Relaxed surfaces of ScIr (Pm-3m)

Miller indices refer to the conventional cell with roughly a = 3.2 Å. A slab's termination, or an adsorbate's site, needn't be the most stable one. Unless it was free, the lattice is the bulk crystal's, which may come from another functional.

A (110) slab (7 Ir and 7 Sc atoms), relaxed in r2SCAN:
14
Lattice="3.212 0 0 0 4.5424 0 0 0 28.5273" pbc="T T F"
Sc 0 2.271 7.369
Ir 1.606 0 7.599
Sc 0 0 9.693
Ir 1.606 2.271 9.711
Ir 1.606 0 12.009
Sc 0 2.271 11.973
Sc 0 0 14.264
Ir 1.606 2.271 14.264
Ir 1.606 0 16.518
Sc 0 2.271 16.554
Sc 0 0 18.835
Ir 1.606 2.271 18.817
Ir 1.606 0 20.928
Sc 0 2.271 21.158

A (211) slab (12 Ir and 12 Sc atoms), relaxed in r2SCAN:
24
Lattice="4.5424 0 0 0 5.5633 0 0 0 29.3241" pbc="T T F"
Sc 0 1.734 7.46
Ir 0 4.571 7.719
Ir 2.271 2.582 8.731
Sc 2.271 5.416 8.678
Ir 0 0.868 10.072
Sc 0 3.637 10.071
Sc 2.271 1.806 11.339
Ir 2.271 4.601 11.393
Ir 0 2.749 12.703
Sc 0 5.54 12.691
Ir 2.271 0.922 14.01
Sc 2.271 3.698 13.997
Sc 0 1.866 15.327
Ir 0 4.642 15.314
Sc 2.271 0.023 16.633
Ir 2.271 2.815 16.621
Ir 0 0.962 17.931
Sc 0 3.758 17.985
Sc 2.271 1.926 19.254
Ir 2.271 4.695 19.252
Sc 0 0.147 20.646
Ir 0 2.982 20.593
Ir 2.271 0.992 21.605
Sc 2.271 3.83 21.865

A (111) slab (16 Ir and 16 Sc atoms), relaxed in r2SCAN:
32
Lattice="4.5424 0 0 0 7.8677 0 0 0 29.7355" pbc="T T F"
Ir 0 7.853 7.869
Sc 0 2.646 8.37
Sc 2.271 6.507 8.366
Ir 2.271 1.346 9.32
Ir 0 5.2 9.353
Sc 2.271 3.932 10.146
Sc 0 7.851 10.301
Ir 0 2.63 11.149
Ir 2.271 6.537 11.181
Sc 2.271 1.31 12.066
Sc 0 5.235 12.065
Ir 2.271 3.919 13.001
Ir 0 0.007 13.061
Sc 0 2.624 13.943
Sc 2.271 6.551 13.932
Ir 2.271 1.315 14.874
Ir 0 5.242 14.862
Sc 0 0.005 15.804
Sc 2.271 3.932 15.793
Ir 0 2.638 16.734
Ir 2.271 6.55 16.674
Sc 2.271 1.321 17.67
Sc 0 5.246 17.669
Ir 0 0.019 18.555
Ir 2.271 3.926 18.586
Sc 2.271 6.573 19.434
Sc 0 2.625 19.59
Ir 2.271 1.357 20.382
Ir 0 5.211 20.415
Sc 0 0.05 21.369
Sc 2.271 3.91 21.365
Ir 2.271 6.571 21.867

A (210) slab (22 Ir and 22 Sc atoms), relaxed in r2SCAN:
44
Lattice="3.212 0 0 0 14.3644 0 0 0 30.7008" pbc="T T F"
Sc 0 0.237 7.492
Ir 1.606 2.106 8.332
Ir 1.606 9.293 8.451
Sc 0 4.307 8.759
Sc 0 11.344 8.786
Ir 1.606 13.562 9.457
Ir 1.606 6.27 9.665
Sc 0 1.408 10.347
Sc 0 8.465 10.295
Ir 1.606 3.566 11.04
Ir 1.606 10.716 11.008
Sc 0 5.701 11.749
Sc 0 12.869 11.658
Ir 1.606 0.671 12.477
Ir 1.606 7.862 12.531
Sc 0 2.866 13.199
Sc 0 10.018 13.158
Ir 1.606 12.186 13.853
Ir 1.606 5.014 13.956
Sc 0 14.346 14.601
Sc 0 7.176 14.662
Ir 1.606 2.155 15.35
Ir 1.606 9.337 15.35
Sc 0 11.498 16.039
Sc 0 4.328 16.1
Ir 1.606 13.66 16.745
Ir 1.606 6.488 16.848
Sc 0 1.443 17.501
Sc 0 8.655 17.543
Ir 1.606 3.638 18.224
Ir 1.606 10.811 18.17
Sc 0 5.805 19.043
Sc 0 12.972 18.952
Ir 1.606 0.743 19.661
Ir 1.606 7.957 19.693
Sc 0 2.901 20.354
Sc 0 10.209 20.406
Ir 1.606 12.403 21.035
Ir 1.606 5.111 21.244
Sc 0 0.002 21.942
Sc 0 7.329 21.915
Ir 1.606 9.381 22.25
Ir 1.606 2.203 22.368
Sc 0 4.072 23.208
